Relaxed surfaces of Fe7Co11 (Cmmm)

Miller indices refer to the conventional cell with roughly a = 4.0 Å, b = 36.0 Å, c = 2.8 Å. A slab's termination, or an adsorbate's site, needn't be the most stable one. Unless it was free, the lattice is the bulk crystal's, which may come from another functional.

A (010) slab (11 Co and 7 Fe atoms, net moment 41.1 μB), relaxed in r2SCAN with the first 10 atoms held:
18
Lattice="2.8319 0 0 0 4.0002 0 0 0 30.1601" pbc="T T F"
Co 0 0 5.904
Co 1.416 2 5.851
Co 1.416 0 7.837
Fe 0 2 7.773
Fe 0 0 9.808
Co 1.416 2 9.825
Co 1.416 0 11.826
Fe 0 2 11.822
Fe 0 0 13.83
Co 1.416 2 13.83
Co 1.416 0 15.833
Fe 0 2 15.841
Fe 0 0 17.844
Co 1.416 2 17.841
Co 1.416 0 19.82
Fe 0 2 19.89
Co 0 0 21.754
Co 1.416 2 21.812

A (010) slab with O added as an adsorbate (44 Co, 28 Fe and 1 O atoms, net moment 164.8 μB), relaxed in r2SCAN with the first 40 atoms held:
73
Lattice="5.6638 4.0002 0 -5.6638 4.0002 0 0 0 30.1601" pbc="T T F"
Co 0 0 5.904
Co -1.416 2 5.851
Co 1.416 2 5.851
Co -2.832 4 5.904
Co 0 4 5.904
Co 2.832 4 5.904
Co -1.416 6 5.851
Co 1.416 6 5.851
Fe -2.832 2 7.773
Fe 0 2 7.773
Fe 2.832 2 7.773
Co -4.248 4 7.837
Co -1.416 4 7.837
Co 1.416 4 7.837
Co 4.248 4 7.837
Fe 0 6 7.773
Fe 0 0 9.808
Co -1.416 2 9.825
Co 1.416 2 9.825
Fe -2.832 4 9.808
Fe 0 4 9.808
Fe 2.832 4 9.808
Co -1.416 6 9.825
Co 1.416 6 9.825
Fe -2.832 2 11.822
Fe 0 2 11.822
Fe 2.832 2 11.822
Co -4.248 4 11.826
Co -1.416 4 11.826
Co 1.416 4 11.826
Co 4.248 4 11.826
Fe 0 6 11.822
Fe 0 0 13.83
Co -1.416 2 13.83
Co 1.416 2 13.83
Fe -2.832 4 13.83
Fe 0 4 13.83
Fe 2.832 4 13.83
Co -1.416 6 13.83
Co 1.416 6 13.83
Fe 0 2 15.84
Fe 2.832 2 15.84
Co -4.248 4.001 15.834
Co -1.417 4 15.834
Co 1.416 4 15.835
Co 4.248 4 15.834
Fe 0.001 6 15.84
Fe 2.831 6 15.84
Co -1.417 2.002 17.84
Co 1.416 2.005 17.839
Fe -5.662 4 17.843
Fe -2.833 4 17.843
Fe -0.004 4 17.844
Fe 2.836 4 17.844
Co -1.415 6.002 17.84
Co 1.416 5.998 17.839
Co -4.248 3.999 19.814
Co -1.426 4.006 19.827
Co 1.416 4.006 19.819
Co 4.258 4.006 19.827
Fe 0.004 1.997 19.884
Fe 2.827 1.997 19.884
Fe 0.008 6.004 19.888
Fe 2.824 6.004 19.888
Co -0.017 3.987 21.743
Co 2.848 3.987 21.743
Co -1.399 1.974 21.782
Co 1.416 2.066 21.817
Co -2.804 4.01 21.839
Co 5.636 4.01 21.839
Co 1.416 5.919 21.832
Co -1.433 5.974 21.782
O -4.248 3.478 22.896

A (010) slab with O added as an adsorbate (44 Co, 28 Fe and 1 O atoms, net moment 165.2 μB), relaxed in r2SCAN with the first 40 atoms held:
73
Lattice="5.6638 4.0002 0 -5.6638 4.0002 0 0 0 30.1601" pbc="T T F"
Co 0 0 5.904
Co -1.416 2 5.851
Co 1.416 2 5.851
Co -2.832 4 5.904
Co 0 4 5.904
Co 2.832 4 5.904
Co -1.416 6 5.851
Co 1.416 6 5.851
Fe -2.832 2 7.773
Fe 0 2 7.773
Fe 2.832 2 7.773
Co -4.248 4 7.837
Co -1.416 4 7.837
Co 1.416 4 7.837
Co 4.248 4 7.837
Fe 0 6 7.773
Fe 0 0 9.808
Co -1.416 2 9.825
Co 1.416 2 9.825
Fe -2.832 4 9.808
Fe 0 4 9.808
Fe 2.832 4 9.808
Co -1.416 6 9.825
Co 1.416 6 9.825
Fe -2.832 2 11.822
Fe 0 2 11.822
Fe 2.832 2 11.822
Co -4.248 4 11.826
Co -1.416 4 11.826
Co 1.416 4 11.826
Co 4.248 4 11.826
Fe 0 6 11.822
Fe 0 0 13.83
Co -1.416 2 13.83
Co 1.416 2 13.83
Fe -2.832 4 13.83
Fe 0 4 13.83
Fe 2.832 4 13.83
Co -1.416 6 13.83
Co 1.416 6 13.83
Fe 0 1.999 15.84
Co -4.249 3.998 15.834
Co -1.418 3.998 15.835
Co 1.418 3.998 15.835
Co 4.249 3.998 15.834
Fe -2.831 5.998 15.839
Fe 0 5.999 15.84
Fe 2.831 5.998 15.839
Co -1.416 1.997 17.84
Co 1.416 1.997 17.84
Fe -2.839 3.998 17.844
Fe 0 4.001 17.836
Fe 2.839 3.998 17.844
Co -1.418 5.997 17.842
Co 1.418 5.997 17.842
Fe 0 7.996 17.848
Co -4.266 4.006 19.841
Co -1.417 3.989 19.808
Co 1.417 3.989 19.808
Co 4.266 4.006 19.841
Fe -2.823 1.997 19.884
Fe 0 2.005 19.867
Fe 2.823 1.997 19.884
Fe 0 5.995 19.88
Co -2.806 3.952 21.727
Co 2.806 3.952 21.727
Co 0 4.054 21.735
Co -1.429 5.974 21.789
Co 1.429 5.974 21.789
Co -1.426 1.993 21.884
Co 1.426 1.993 21.884
Co 0 7.896 21.857
O 0 1.411 22.963

A (010) slab (44 Co and 28 Fe atoms, net moment 164.1 μB), relaxed in r2SCAN with the first 40 atoms held:
72
Lattice="5.6638 4.0002 0 -5.6638 4.0002 0 0 0 30.1601" pbc="T T F"
Co 0 0 5.904
Co -1.416 2 5.851
Co 1.416 2 5.851
Co -2.832 4 5.904
Co 0 4 5.904
Co 2.832 4 5.904
Co -1.416 6 5.851
Co 1.416 6 5.851
Fe -2.832 2 7.773
Fe 0 2 7.773
Fe 2.832 2 7.773
Co -4.248 4 7.837
Co -1.416 4 7.837
Co 1.416 4 7.837
Co 4.248 4 7.837
Fe 0 6 7.773
Fe 0 0 9.808
Co -1.416 2 9.825
Co 1.416 2 9.825
Fe -2.832 4 9.808
Fe 0 4 9.808
Fe 2.832 4 9.808
Co -1.416 6 9.825
Co 1.416 6 9.825
Fe -2.832 2 11.822
Fe 0 2 11.822
Fe 2.832 2 11.822
Co -4.248 4 11.826
Co -1.416 4 11.826
Co 1.416 4 11.826
Co 4.248 4 11.826
Fe 0 6 11.822
Fe 0 0 13.83
Co -1.416 2 13.83
Co 1.416 2 13.83
Fe -2.832 4 13.83
Fe 0 4 13.83
Fe 2.832 4 13.83
Co -1.416 6 13.83
Co 1.416 6 13.83
Fe -2.832 2 15.842
Fe 0 2 15.842
Fe 2.832 2 15.842
Co -4.248 4 15.835
Co -1.416 4 15.835
Co 1.416 4 15.835
Co 4.248 4 15.835
Fe 0 6 15.842
Fe 0 -0.001 17.846
Co -1.416 1.999 17.842
Co 1.416 1.999 17.842
Fe -2.832 4 17.846
Fe 0 3.999 17.846
Fe 2.832 3.999 17.846
Co -1.416 6 17.842
Co 1.416 6 17.842
Co -4.248 3.998 19.826
Co -1.418 3.998 19.824
Co 1.416 3.998 19.823
Co 4.25 3.998 19.824
Fe 0.001 1.998 19.893
Fe -2.833 5.999 19.893
Fe 0.001 5.999 19.893
Fe 2.831 5.999 19.893
Co -1.416 1.994 21.811
Co 1.416 1.999 21.814
Co -2.835 3.995 21.762
Co -0.003 3.995 21.758
Co 2.835 3.995 21.758
Co -1.416 5.994 21.811
Co 1.416 5.993 21.814
Co 0.004 7.995 21.762
